Relaxed structures: I-42d CuBS2(101) on P-1 HfZrO4(001) [baddeleyite (001)]

2 cells of CuBS2(101) on 2 of HfZrO4(001), with [010] along [100]; the film is strained by +2.9% and +0.9% in the plane and −1.6% along its normal. The learned potential PET-MAD placed the film on the substrate, for up to three pairs of terminations. DFT then relaxed up to 6 Å on each side of the interface, with the rest of the substrate held and the rest of the film rigid, and the same atoms of each slab alone.

The interface (20 B, 20 Cu, 16 Hf, 64 O, 40 S and 16 Zr atoms), relaxed in r2SCAN+rVV10:
176
Lattice="5.1182 0 0 0.0249 10.3871 0 0 0 56" pbc="T T F"
O 2.811 3.72 6.928
O 2.823 8.914 6.928
O 5.106 1.075 7.271
O 5.119 6.268 7.271
Zr 1.569 5.01 7.824
Zr 1.582 10.203 7.824
Hf 3.939 2.479 8.105
Hf 3.952 7.673 8.105
O 0.357 3.677 8.587
O 0.369 8.871 8.587
O 2.361 1.356 8.994
O 2.374 6.55 8.994
O 2.75 3.999 9.498
O 2.763 9.192 9.498
O 4.689 1.725 10.035
O 4.702 6.919 10.035
Hf 1.266 2.856 10.41
Hf 1.278 8.049 10.41
Zr 3.507 0.26 10.791
Zr 3.519 5.453 10.791
O 0.067 4.308 11.155
O 0.08 9.502 11.155
O 1.918 1.36 11.75
O 1.931 6.553 11.75
O 2.393 3.861 12.06
O 2.406 9.055 12.06
O 4.216 0.894 12.746
O 4.229 6.088 12.746
Zr 0.838 4.999 13.021
Zr 0.851 10.193 13.021
Hf 3.048 2.41 13.449
Hf 3.06 7.604 13.449
O 4.775 3.48 13.726
O 4.788 8.674 13.726
O 1.483 1.296 14.43
O 1.496 6.489 14.43
O 1.979 3.943 14.646
O 1.992 9.136 14.646
O 3.805 1.758 15.35
O 3.818 6.952 15.35
Hf 0.415 2.828 15.627
Hf 0.427 8.021 15.627
Zr 2.624 0.239 16.055
Zr 2.637 5.433 16.055
O 4.364 4.344 16.33
O 4.377 9.538 16.33
O 1.045 1.368 17.042
O 1.057 6.561 17.042
O 1.555 3.859 17.258
O 1.568 9.053 17.258
O 3.354 0.883 17.97
O 3.366 6.077 17.97
Zr 5.094 4.988 18.245
Zr 5.106 10.182 18.245
Hf 2.185 2.399 18.673
Hf 2.198 7.593 18.673
O 3.913 3.469 18.95
O 3.925 8.663 18.95
O 0.621 1.284 19.654
O 0.633 6.478 19.654
O 1.117 3.932 19.87
O 1.129 9.125 19.87
O 2.943 1.747 20.573
O 2.955 6.941 20.573
Hf 4.67 2.817 20.851
Hf 4.683 8.01 20.851
Zr 1.762 0.228 21.279
Zr 1.774 5.422 21.279
O 3.502 4.333 21.554
O 3.514 9.526 21.554
O 0.186 1.351 22.259
O 0.205 6.549 22.251
O 0.68 3.846 22.544
O 0.71 9.047 22.495
O 2.485 0.864 23.209
O 2.499 6.031 23.182
Zr 4.204 4.946 23.502
Zr 4.249 10.178 23.481
Hf 1.322 2.372 23.918
Hf 1.339 7.561 23.853
O 3.137 8.551 24.031
O 3.055 3.437 24.204
O 4.952 6.413 24.827
O 4.904 1.265 24.857
O 0.34 9.111 25.156
O 0.214 3.92 25.3
O 2.131 1.684 25.796
O 2.192 6.816 25.76
Hf 3.799 8.013 25.972
Hf 3.8 2.723 26.158
Zr 1.05 0.197 26.529
Zr 0.935 5.482 26.525
O 2.877 9.599 26.576
O 2.551 4.245 26.86
O 4.986 7.091 27.329
O 4.852 1.581 27.437
Cu 0.411 8.363 28.586
Cu 2.514 3.87 28.775
S 4.516 4.758 28.979
S 1.566 10.073 29.138
Cu 5.094 1.333 29.456
Cu 2.963 6.214 29.881
S 3.939 8.196 30.348
S 1.378 2.966 30.355
B 0.128 4.411 30.68
B 2.606 9.667 30.676
S 3.654 0.886 31.105
S 1.129 6.085 31.138
B 2.686 2.452 31.718
B 0.137 7.691 31.722
S 3.959 3.925 32.065
S 1.4 9.133 32.105
Cu 0.079 0.497 32.739
Cu 2.678 5.691 32.743
S 1.679 2.034 33.325
S 4.256 7.229 33.328
Cu 0.148 3.616 33.896
Cu 2.719 8.809 33.896
S 3.961 0.171 34.615
S 1.414 5.364 34.615
B 2.681 1.628 34.943
B 0.134 6.822 34.943
S 3.674 3.233 35.474
S 1.127 8.427 35.474
B 2.691 4.839 36.007
B 0.144 10.033 36.007
S 1.403 1.104 36.33
S 3.975 6.298 36.33
Cu 0.15 2.859 37.054
Cu 2.721 8.053 37.054
S 1.682 4.448 37.617
S 4.254 9.642 37.617
Cu 2.7 0.848 38.183
Cu 0.154 6.041 38.183
S 3.967 2.596 38.902
S 1.42 7.79 38.902
B 2.687 4.054 39.229
B 0.14 9.247 39.229
S 1.108 0.465 39.76
S 3.68 5.659 39.76
B 0.125 2.071 40.294
B 2.697 7.265 40.294
S 1.409 3.53 40.617
S 3.981 8.723 40.617
Cu 2.702 0.091 41.34
Cu 0.156 5.285 41.34
S 4.235 1.68 41.903
S 1.688 6.874 41.903
Cu 2.706 3.273 42.469
Cu 0.159 8.467 42.469
S 3.973 5.022 43.188
S 1.426 10.215 43.188
B 0.121 1.286 43.515
B 2.692 6.479 43.515
S 1.114 2.891 44.046
S 3.686 8.085 44.046
B 0.127 4.501 44.568
B 2.699 9.694 44.568
S 3.956 0.752 44.899
S 1.409 5.945 44.899
Cu 2.697 2.489 45.687
Cu 0.15 7.682 45.687
S 4.244 4.11 46.162
S 1.697 9.304 46.162
Cu 0.077 0.421 46.777
Cu 2.648 5.614 46.777
S 1.314 2.176 47.474
S 3.886 7.369 47.474
B 0.078 3.789 47.803
B 2.65 8.982 47.803
B 2.94 1.833 48.25
B 0.393 7.027 48.25
S 3.638 0.11 48.458
S 1.092 5.303 48.458
S 3.918 3.18 49.07
S 1.371 8.374 49.07

The strained slab of I-42d CuBS2(101) alone (20 B, 20 Cu and 40 S atoms), relaxed in r2SCAN+rVV10:
80
Lattice="5.1182 0 0 0.0249 10.3871 0 0 0 33.6" pbc="T T F"
S 4.516 4.9 6.706
S 1.969 10.094 6.706
Cu 2.742 3.796 6.855
Cu 0.195 8.99 6.855
Cu 0.339 1.005 7.71
Cu 2.911 6.199 7.71
S 1.326 2.961 8.18
S 3.898 8.155 8.181
B 0.041 4.464 8.443
B 2.613 9.658 8.443
S 3.646 0.867 8.977
S 1.099 6.061 8.977
B 2.68 2.465 9.547
B 0.134 7.659 9.547
S 3.941 3.925 9.885
S 1.395 9.119 9.885
Cu 0.094 0.487 10.572
Cu 2.666 5.68 10.572
S 1.666 2.035 11.15
S 4.238 7.229 11.15
Cu 0.131 3.615 11.716
Cu 2.702 8.809 11.716
S 3.944 0.17 12.435
S 1.397 5.364 12.435
B 2.664 1.628 12.763
B 0.117 6.821 12.763
S 3.657 3.233 13.293
S 1.11 8.427 13.293
B 2.674 4.839 13.827
B 0.127 10.032 13.827
S 1.386 1.104 14.15
S 3.958 6.297 14.15
Cu 0.133 2.859 14.874
Cu 2.704 8.052 14.874
S 1.665 4.448 15.437
S 4.237 9.641 15.437
Cu 2.683 0.847 16.003
Cu 0.137 6.041 16.003
S 3.95 2.596 16.722
S 1.403 7.789 16.722
B 2.669 4.053 17.049
B 0.123 9.247 17.049
S 1.091 0.465 17.58
S 3.663 5.659 17.58
B 0.108 2.071 18.113
B 2.68 7.264 18.113
S 1.392 3.529 18.436
S 3.964 8.723 18.436
Cu 2.685 0.091 19.16
Cu 0.139 5.284 19.16
S 4.218 1.68 19.723
S 1.671 6.873 19.723
Cu 2.689 3.273 20.289
Cu 0.142 8.466 20.289
S 3.956 5.021 21.008
S 1.409 10.215 21.008
B 0.104 1.285 21.335
B 2.675 6.479 21.335
S 1.097 2.891 21.866
S 3.668 8.084 21.866
B 0.11 4.5 22.388
B 2.681 9.694 22.388
S 3.939 0.751 22.719
S 1.392 5.945 22.719
Cu 2.68 2.489 23.507
Cu 0.133 7.682 23.507
S 4.227 4.11 23.982
S 1.68 9.303 23.982
Cu 0.06 0.421 24.597
Cu 2.631 5.614 24.597
S 1.297 2.176 25.294
S 3.869 7.369 25.294
B 0.061 3.788 25.623
B 2.633 8.982 25.623
B 2.922 1.833 26.07
B 0.376 7.026 26.07
S 3.621 0.109 26.278
S 1.075 5.303 26.278
S 3.9 3.18 26.89
S 1.354 8.373 26.89

The interface (20 B, 20 Cu, 16 Hf, 64 O, 40 S and 16 Zr atoms), relaxed in r2SCAN+rVV10:
176
Lattice="5.1182 0 0 0.0249 10.3871 0 0 0 56" pbc="T T F"
O 3.239 4.133 6.947
O 3.251 9.326 6.947
O 0.469 1.612 7.268
O 0.481 6.806 7.268
Hf 2.005 2.866 7.871
Hf 2.018 8.06 7.871
Zr 4.379 0.219 8.076
Zr 4.391 5.413 8.076
O 0.769 4.178 8.612
O 0.782 9.371 8.612
O 2.803 1.336 9.007
O 2.816 6.529 9.007
O 3.156 3.843 9.53
O 3.169 9.036 9.53
O 5.11 0.973 10.047
O 5.123 6.166 10.047
Zr 1.675 5.004 10.44
Zr 1.688 10.198 10.44
Hf 3.931 2.415 10.823
Hf 3.944 7.608 10.823
O 0.477 3.546 11.188
O 0.489 8.74 11.188
O 2.356 1.329 11.774
O 2.368 6.522 11.774
O 2.816 3.974 12.091
O 2.829 9.168 12.091
O 4.668 1.769 12.762
O 4.68 6.963 12.762
Hf 1.277 2.839 13.039
Hf 1.289 8.033 13.039
Zr 3.487 0.25 13.467
Zr 3.499 5.444 13.467
O 0.108 4.355 13.742
O 0.121 9.549 13.742
O 1.907 1.379 14.454
O 1.92 6.573 14.454
O 2.418 3.871 14.67
O 2.43 9.064 14.67
O 4.216 0.894 15.382
O 4.229 6.088 15.382
Zr 0.838 4.999 15.658
Zr 0.851 10.193 15.658
Hf 3.048 2.41 16.086
Hf 3.06 7.604 16.086
O 4.775 3.48 16.363
O 4.788 8.674 16.363
O 1.483 1.296 17.066
O 1.496 6.489 17.066
O 1.979 3.943 17.282
O 1.992 9.136 17.282
O 3.805 1.758 17.986
O 3.818 6.952 17.986
Hf 0.415 2.828 18.263
Hf 0.427 8.021 18.263
Zr 2.624 0.239 18.691
Zr 2.637 5.433 18.691
O 4.364 4.344 18.966
O 4.377 9.538 18.966
O 1.045 1.368 19.678
O 1.057 6.561 19.678
O 1.555 3.859 19.894
O 1.568 9.053 19.894
O 3.354 0.883 20.606
O 3.366 6.077 20.606
Zr 5.094 4.988 20.882
Zr 5.106 10.182 20.882
Hf 2.185 2.399 21.309
Hf 2.198 7.593 21.309
O 3.913 3.469 21.587
O 3.925 8.663 21.587
O 0.631 1.282 22.271
O 0.639 6.477 22.288
O 1.14 9.121 22.505
O 1.111 3.937 22.567
O 2.915 1.833 23.213
O 2.946 6.962 23.257
Hf 4.643 2.853 23.516
Hf 4.673 8.022 23.507
Zr 1.781 0.242 23.842
Zr 1.809 5.405 23.943
O 3.647 9.731 23.944
O 3.574 4.385 24.245
O 0.262 1.421 24.854
O 0.296 6.569 24.889
O 0.79 9.077 25.144
O 0.704 3.87 25.348
O 2.594 0.966 25.765
O 2.554 6 25.89
Zr 4.248 10.191 25.968
O 3.32 8.462 26.245
Zr 4.292 5.056 26.266
Hf 1.513 7.583 26.428
Hf 1.372 2.295 26.532
O 3.09 3.465 26.906
O 0.279 0.737 27.355
O 0.195 6.4 27.483
Cu 2.558 4.161 28.624
Cu 4.593 10.013 28.691
S 0.517 3.415 28.91
S 2.951 8.622 28.934
Cu 4.622 7.051 29.273
Cu 1.938 1.917 29.892
S 3.5 5.239 30.254
S 0.871 0.001 30.379
B 4.788 3.789 30.601
B 2.198 8.905 30.637
S 1.127 7.295 31.019
S 3.763 2.131 31.083
B 2.141 5.741 31.621
B 4.688 0.508 31.71
S 0.903 4.272 32.005
S 3.449 9.432 32.041
Cu 2.175 2.507 32.672
Cu 4.751 7.679 32.682
S 3.147 6.159 33.245
S 0.583 0.969 33.292
Cu 4.686 4.579 33.836
Cu 2.14 9.772 33.836
S 3.42 2.83 34.555
S 0.873 8.024 34.555
B 4.7 1.373 34.882
B 2.154 6.566 34.882
S 1.16 4.961 35.413
S 3.732 10.155 35.413
B 2.143 3.355 35.947
B 4.715 8.549 35.947
S 0.859 1.897 36.27
S 3.431 7.09 36.27
Cu 2.113 0.142 36.993
Cu 4.684 5.335 36.993
S 3.152 3.746 37.556
S 0.605 8.94 37.556
Cu 4.681 2.153 38.122
Cu 2.134 7.347 38.122
S 3.414 0.405 38.841
S 0.867 5.598 38.841
B 2.148 4.141 39.169
B 4.719 9.334 39.169
S 1.154 2.535 39.699
S 3.726 7.729 39.699
B 2.137 0.93 40.233
B 4.709 6.123 40.233
S 3.425 4.665 40.556
S 0.878 9.858 40.556
Cu 4.678 2.91 41.279
Cu 2.132 8.103 41.279
S 3.146 1.321 41.842
S 0.6 6.514 41.842
Cu 2.128 4.921 42.408
Cu 4.7 10.115 42.408
S 0.861 3.173 43.127
S 3.433 8.366 43.127
B 2.142 1.715 43.455
B 4.714 6.909 43.455
S 1.149 0.11 43.985
S 3.72 5.304 43.985
B 4.707 3.694 44.507
B 2.16 8.887 44.507
S 3.425 2.249 44.838
S 0.878 7.443 44.838
Cu 4.684 0.512 45.626
Cu 2.137 5.706 45.626
S 0.59 4.084 46.102
S 3.162 9.278 46.102
Cu 2.186 2.58 46.717
Cu 4.757 7.774 46.717
S 0.948 0.825 47.413
S 3.52 6.019 47.413
B 4.756 4.406 47.742
B 2.209 9.599 47.742
B 4.441 1.168 48.189
B 1.895 6.361 48.189
S 3.743 2.891 48.397
S 1.196 8.085 48.397
S 0.917 5.014 49.01
S 3.488 10.208 49.01

The interface (20 B, 20 Cu, 16 Hf, 64 O, 40 S and 16 Zr atoms), relaxed in r2SCAN+rVV10:
176
Lattice="5.1182 0 0 0.0249 10.3871 0 0 0 56" pbc="T T F"
O 2.811 3.72 6.863
O 2.823 8.914 6.863
O 5.106 1.075 7.205
O 5.119 6.268 7.205
Zr 1.569 5.01 7.759
Zr 1.582 10.203 7.759
Hf 3.939 2.479 8.04
Hf 3.952 7.673 8.04
O 0.357 3.677 8.521
O 0.369 8.871 8.521
O 2.361 1.356 8.928
O 2.374 6.55 8.928
O 2.75 3.999 9.433
O 2.763 9.192 9.433
O 4.689 1.725 9.969
O 4.702 6.919 9.969
Hf 1.266 2.856 10.344
Hf 1.278 8.049 10.344
Zr 3.507 0.26 10.726
Zr 3.519 5.453 10.726
O 0.067 4.308 11.089
O 0.08 9.502 11.089
O 1.918 1.36 11.685
O 1.931 6.553 11.685
O 2.393 3.861 11.995
O 2.406 9.055 11.995
O 4.216 0.894 12.681
O 4.229 6.088 12.681
Zr 0.838 4.999 12.956
Zr 0.851 10.193 12.956
Hf 3.048 2.41 13.384
Hf 3.06 7.604 13.384
O 4.775 3.48 13.661
O 4.788 8.674 13.661
O 1.483 1.296 14.364
O 1.496 6.489 14.364
O 1.979 3.943 14.58
O 1.992 9.136 14.58
O 3.805 1.758 15.284
O 3.818 6.952 15.284
Hf 0.415 2.828 15.561
Hf 0.427 8.021 15.561
Zr 2.624 0.239 15.989
Zr 2.637 5.433 15.989
O 4.364 4.344 16.264
O 4.377 9.538 16.264
O 1.045 1.368 16.976
O 1.057 6.561 16.976
O 1.555 3.859 17.192
O 1.568 9.053 17.192
O 3.354 0.883 17.905
O 3.366 6.077 17.905
Zr 5.094 4.988 18.18
Zr 5.106 10.182 18.18
Hf 2.185 2.399 18.608
Hf 2.198 7.593 18.608
O 3.913 3.469 18.885
O 3.925 8.663 18.885
O 0.621 1.284 19.588
O 0.633 6.478 19.588
O 1.117 3.932 19.804
O 1.129 9.125 19.804
O 2.943 1.747 20.508
O 2.955 6.941 20.508
Hf 4.67 2.817 20.785
Hf 4.683 8.01 20.785
Zr 1.762 0.228 21.213
Zr 1.774 5.422 21.213
O 3.502 4.333 21.488
O 3.514 9.526 21.488
O 0.177 1.355 22.206
O 0.217 6.549 22.182
O 0.682 3.846 22.45
O 0.715 9.051 22.45
O 2.529 6.046 23.103
O 2.466 0.826 23.164
Zr 4.226 4.953 23.412
Zr 4.245 10.16 23.445
Hf 1.278 2.356 23.831
Hf 1.397 7.571 23.799
O 3.049 3.399 24.015
O 3.179 8.572 24.056
O 5.007 6.41 24.75
O 4.895 1.203 24.859
O 0.263 3.891 25.164
O 0.394 9.039 25.163
O 2.069 1.71 25.726
O 2.266 6.834 25.654
Hf 3.726 2.826 25.976
Hf 3.944 7.858 26.02
Zr 1.254 0.074 26.418
Zr 1.073 5.445 26.424
O 2.773 4.375 26.623
O 2.928 9.52 26.634
O 0.032 6.916 27.281
O 4.185 1.968 27.699
S 0.8 0.438 28.917
B 4.592 1.966 29.002
S 3.119 5.783 29.096
S 0.451 3.732 29.422
S 3.071 8.804 29.682
B 2.263 7.137 29.963
B 2.131 0.008 30.239
B 4.553 5.17 30.199
S 3.332 1.548 30.477
S 0.592 6.801 30.585
Cu 1.966 3.277 31.105
Cu 4.627 8.598 31.324
S 3.608 4.788 31.844
S 1.104 10.078 31.844
Cu 4.62 1.263 32.333
Cu 2.047 6.463 32.274
S 0.801 2.994 33.071
S 3.347 8.178 33.121
B 4.632 4.425 33.428
B 2.082 9.65 33.446
S 3.058 0.857 33.963
S 0.511 6.05 33.963
B 2.075 2.463 34.497
B 4.646 7.656 34.497
S 3.359 3.921 34.82
S 0.812 9.114 34.82
Cu 4.652 0.482 35.543
Cu 2.105 5.676 35.543
S 1.066 2.072 36.106
S 3.637 7.265 36.106
Cu 4.655 3.665 36.672
Cu 2.109 8.858 36.672
S 3.351 0.22 37.391
S 0.804 5.413 37.391
B 2.07 1.677 37.719
B 4.642 6.871 37.719
S 3.063 3.282 38.249
S 0.517 8.476 38.249
B 2.08 4.888 38.783
B 4.652 10.082 38.783
S 0.793 1.153 39.106
S 3.364 6.346 39.106
Cu 4.657 2.908 39.83
Cu 2.111 8.102 39.83
S 1.072 4.497 40.392
S 3.643 9.691 40.392
Cu 2.09 0.897 40.958
Cu 4.661 6.09 40.958
S 3.356 2.645 41.678
S 0.81 7.839 41.678
B 2.076 4.103 42.005
B 4.647 9.296 42.005
S 0.497 0.514 42.535
S 3.069 5.708 42.535
B 4.633 2.12 43.069
B 2.086 7.314 43.069
S 0.799 3.579 43.392
S 3.37 8.772 43.392
Cu 2.092 0.14 44.116
Cu 4.663 5.334 44.116
S 3.637 1.714 44.676
S 1.09 6.908 44.676
Cu 2.074 3.266 45.242
Cu 4.645 8.46 45.242
S 3.35 5.018 45.951
S 0.803 10.212 45.951
B 4.639 1.291 46.283
B 2.093 6.484 46.283
S 0.506 2.887 46.839
S 3.078 8.08 46.839
B 4.582 4.48 47.384
B 2.035 9.673 47.384
S 3.285 0.799 47.64
S 0.739 5.993 47.64
Cu 2.335 2.762 48.11
Cu 4.907 7.955 48.11
Cu 2.162 5.16 48.954
Cu 4.734 10.353 48.954
S 3.925 4.043 49.12
S 1.378 9.236 49.12

The strained slab of I-42d CuBS2(101) alone (20 B, 20 Cu and 40 S atoms), relaxed in r2SCAN+rVV10:
80
Lattice="5.1182 0 0 0.0249 10.3871 0 0 0 33.6" pbc="T T F"
S 0.817 0.551 6.704
S 3.389 5.744 6.705
S 0.543 3.606 7.331
S 3.113 8.8 7.331
B 4.956 1.882 7.539
B 2.409 7.075 7.539
B 4.655 5.123 7.975
B 2.107 10.317 7.975
S 3.325 1.537 8.303
S 0.779 6.731 8.303
Cu 2.098 3.291 8.989
Cu 4.669 8.485 8.99
S 3.69 4.808 9.616
S 1.143 10.001 9.615
Cu 4.681 1.239 10.076
Cu 2.135 6.432 10.076
S 0.857 2.965 10.87
S 3.428 8.159 10.87
B 4.694 4.414 11.207
B 2.147 9.608 11.207
S 3.123 0.832 11.734
S 0.576 6.025 11.734
B 2.14 2.437 12.268
B 4.712 7.631 12.268
S 3.424 3.896 12.591
S 0.877 9.089 12.591
Cu 4.717 0.457 13.315
Cu 2.171 5.651 13.315
S 1.131 2.046 13.877
S 3.703 7.24 13.877
Cu 4.721 3.639 14.443
Cu 2.174 8.833 14.443
S 3.416 0.194 15.163
S 0.869 5.388 15.163
B 2.135 1.652 15.49
B 4.707 6.845 15.49
S 3.129 3.257 16.021
S 0.582 8.451 16.021
B 2.146 4.863 16.554
B 4.717 10.056 16.554
S 0.858 1.128 16.877
S 3.43 6.321 16.877
Cu 4.723 2.883 17.601
Cu 2.176 8.076 17.601
S 1.137 4.472 18.164
S 3.709 9.665 18.164
Cu 2.155 0.871 18.73
Cu 4.727 6.065 18.73
S 3.422 2.62 19.449
S 0.875 7.813 19.449
B 2.141 4.077 19.776
B 4.713 9.271 19.776
S 0.563 0.489 20.307
S 3.135 5.683 20.307
B 4.698 2.095 20.841
B 2.152 7.288 20.841
S 0.864 3.553 21.164
S 3.436 8.747 21.164
Cu 2.157 0.115 21.887
Cu 4.729 5.308 21.887
S 3.703 1.689 22.448
S 1.156 6.882 22.448
Cu 2.139 3.241 23.013
Cu 4.711 8.434 23.013
S 3.416 4.993 23.722
S 0.869 10.186 23.722
B 4.705 1.266 24.054
B 2.158 6.459 24.054
S 0.572 2.861 24.61
S 3.143 8.055 24.61
B 4.647 4.454 25.155
B 2.101 9.648 25.155
S 3.351 0.774 25.411
S 0.804 5.968 25.411
Cu 2.401 2.736 25.881
Cu 4.972 7.93 25.881
Cu 2.228 5.134 26.725
Cu 4.799 10.328 26.725
S 3.99 4.017 26.891
S 1.444 9.211 26.891
